Relaxed structures: Fm-3m ThSe(100) on F-43m ZnS(110)

6 cells of ThSe(100) on 5 of ZnS(110), with [01-3] along [1-11]; the film is strained by +1.3% and −4.5% in the plane and +0.9% along its normal. The learned potential PET-MAD placed the film on the substrate, for up to three pairs of terminations. DFT then relaxed up to 6 Å on each side of the interface, with the rest of the substrate held and the rest of the film rigid, and the same atoms of each slab alone.

The interface (50 S, 24 Se, 24 Th and 50 Zn atoms), relaxed in r2SCAN+rVV10:
148
Lattice="-7.595 5.3705 0 -3.7975 -10.7409 0 0 0 43.2" pbc="T T F"
S -7.597 -6.62 6.913
S -3.799 -6.62 6.913
S -7.597 -1.25 6.913
S -3.799 -1.25 6.913
S -7.597 4.121 6.913
Zn -5.699 -7.673 7.479
Zn -9.497 -2.303 7.479
Zn -5.699 -2.303 7.479
Zn -1.902 -2.303 7.479
Zn -5.699 3.068 7.479
Zn -7.593 -5.374 8.854
Zn -3.796 -5.375 8.854
Zn -7.593 -0.004 8.854
Zn -3.796 -0.004 8.854
Zn -7.593 5.366 8.854
S -5.695 -9.398 8.955
S -9.493 -4.027 8.955
S -5.695 -4.027 8.955
S -1.898 -4.027 8.955
S -5.695 1.343 8.955
S -7.594 -6.694 10.812
S -3.796 -6.694 10.812
S -7.594 -1.324 10.812
S -3.796 -1.323 10.812
S -7.594 4.047 10.812
Zn -5.695 -8.045 10.861
Zn -9.493 -2.675 10.861
Zn -5.695 -2.675 10.861
Zn -1.898 -2.675 10.861
Zn -5.695 2.696 10.861
Zn -7.595 -5.37 12.732
Zn -3.797 -5.37 12.732
S -9.494 -4.028 12.732
S -5.696 -4.028 12.732
S -1.899 -4.028 12.732
Zn -7.595 0 12.732
Zn -3.797 0 12.732
Zn 0 0 12.732
S -5.696 1.343 12.732
S -1.899 1.343 12.732
Zn -5.696 -8.056 14.631
S -7.595 -6.713 14.631
S -3.797 -6.713 14.631
Zn -9.494 -2.685 14.631
Zn -5.696 -2.685 14.631
Zn -1.899 -2.685 14.631
S -7.595 -1.343 14.631
S -3.797 -1.343 14.631
Zn -5.696 2.685 14.631
S -7.595 4.028 14.631
Zn -7.595 -5.37 16.529
Zn -3.797 -5.37 16.529
S -9.494 -4.028 16.529
S -5.696 -4.028 16.529
S -1.899 -4.028 16.529
Zn -7.595 0 16.529
Zn -3.797 0 16.529
Zn 0 0 16.529
S -5.696 1.343 16.529
S -1.899 1.343 16.529
Zn -5.696 -8.056 18.428
S -7.595 -6.713 18.428
S -3.797 -6.713 18.428
Zn -9.494 -2.685 18.428
Zn -5.696 -2.685 18.428
Zn -1.899 -2.685 18.428
S -7.595 -1.343 18.428
S -3.797 -1.343 18.428
Zn -5.696 2.685 18.428
S -7.595 4.028 18.428
Zn -3.834 -10.671 20.255
Zn -7.589 -5.365 20.297
S -5.672 -4.089 20.269
S -1.906 -4.059 20.285
S -9.493 -4.022 20.347
Zn -7.569 0.037 20.312
Zn -3.809 0.012 20.335
S -5.731 -9.349 20.371
Zn -3.785 -5.426 20.353
S -5.681 1.411 20.442
Zn -5.637 -2.759 22.131
S -7.557 -1.443 22.091
S -7.622 4.056 22.103
Zn -1.891 -2.711 22.178
Zn -9.537 -2.631 22.232
S -3.8 -1.399 22.169
S -3.86 -6.748 22.269
S -7.515 -6.601 22.275
Zn -5.66 2.848 22.336
Zn -5.743 -8.143 22.406
Zn -3.909 -10.553 23.779
Zn -7.596 -4.94 23.847
S -1.562 -4.226 23.883
Zn -7.098 -0.36 24.085
S -5.721 -3.728 24.241
S -2.179 0.992 24.179
S -9.639 -3.934 24.259
Zn -4.26 -0.513 24.332
Zn -3.645 -5.729 24.399
S -5.651 2.476 24.61
Th -7.909 1.716 26.167
Th -5.974 -1.967 26.524
Se -7.337 4.504 26.843
Se -5.414 -7.938 26.901
Se -3.098 -2.758 26.877
Se -7.286 -4.553 27.002
Se -8.896 -0.921 26.991
Th -2.516 0.101 26.996
Th -8.334 -7.277 27.117
Th -10.129 -3.541 27.197
Se -5.384 0.722 27.224
Th -4.253 -5.386 27.284
Th -5.258 -8.088 29.893
Th -7.18 -4.471 29.934
Th -3.468 -2.73 29.857
Th -9.241 -0.851 29.938
Th -7.143 4.49 29.868
Th -5.185 0.899 30.032
Se -8.127 1.794 30.04
Se -6.334 -1.736 30.082
Se -2.386 -0.074 30.115
Se -8.084 -7.144 30.199
Se -10.008 -3.581 30.241
Se -4.434 -5.374 30.329
Se -5.303 -8.049 32.868
Se -7.202 -4.468 32.868
Se -3.404 -2.678 32.868
Se -9.1 -0.888 32.868
Se -5.303 0.902 32.868
Se -7.202 4.482 32.868
Th -8.15 -7.155 33.305
Th -4.352 -5.364 33.305
Th -10.049 -3.574 33.305
Th -6.251 -1.784 33.305
Th -2.454 0.006 33.305
Th -8.15 1.796 33.305
Th -5.302 -8.064 35.76
Th -7.2 -4.484 35.76
Th -3.403 -2.694 35.76
Th -9.099 -0.904 35.76
Th -5.302 0.887 35.76
Th -7.2 4.467 35.76
Se -8.153 -7.167 36.435
Se -4.356 -5.377 36.435
Se -10.052 -3.587 36.435
Se -6.254 -1.796 36.435
Se -2.457 -0.006 36.435
Se -8.153 1.784 36.435

The strained slab of Fm-3m ThSe(100) alone (24 Se and 24 Th atoms), relaxed in r2SCAN+rVV10:
48
Lattice="-7.595 5.3705 0 -3.7975 -10.7409 0 0 0 23.04" pbc="T T F"
Se -5.264 -8.122 6.652
Se -7.163 -4.542 6.652
Se -3.366 -2.752 6.652
Se -9.062 -0.962 6.652
Se -5.265 0.828 6.652
Se -7.163 4.409 6.652
Th -8.113 -7.227 7.365
Th -4.315 -5.437 7.365
Th -10.011 -3.647 7.365
Th -6.214 -1.857 7.365
Th -2.416 -0.067 7.365
Th -8.113 1.724 7.365
Th -5.265 -8.12 9.83
Th -7.164 -4.54 9.83
Th -3.367 -2.75 9.83
Th -9.063 -0.96 9.83
Th -5.265 0.831 9.83
Th -7.164 4.411 9.83
Se -8.113 -7.225 10.305
Se -4.316 -5.435 10.305
Se -10.012 -3.645 10.305
Se -6.215 -1.855 10.305
Se -2.417 -0.064 10.305
Se -8.113 1.726 10.305
Se -5.269 -8.114 12.868
Se -7.168 -4.534 12.868
Se -3.37 -2.743 12.868
Se -9.066 -0.953 12.868
Se -5.269 0.837 12.868
Se -7.168 4.417 12.868
Th -8.116 -7.22 13.305
Th -4.318 -5.43 13.305
Th -10.015 -3.64 13.305
Th -6.217 -1.849 13.305
Th -2.42 -0.059 13.305
Th -8.116 1.731 13.305
Th -5.268 -8.129 15.76
Th -7.167 -4.549 15.76
Th -3.369 -2.759 15.76
Th -9.065 -0.969 15.76
Th -5.268 0.821 15.76
Th -7.167 4.402 15.76
Se -8.119 -7.232 16.435
Se -4.322 -5.442 16.435
Se -10.018 -3.652 16.435
Se -6.22 -1.862 16.435
Se -2.423 -0.072 16.435
Se -8.119 1.719 16.435
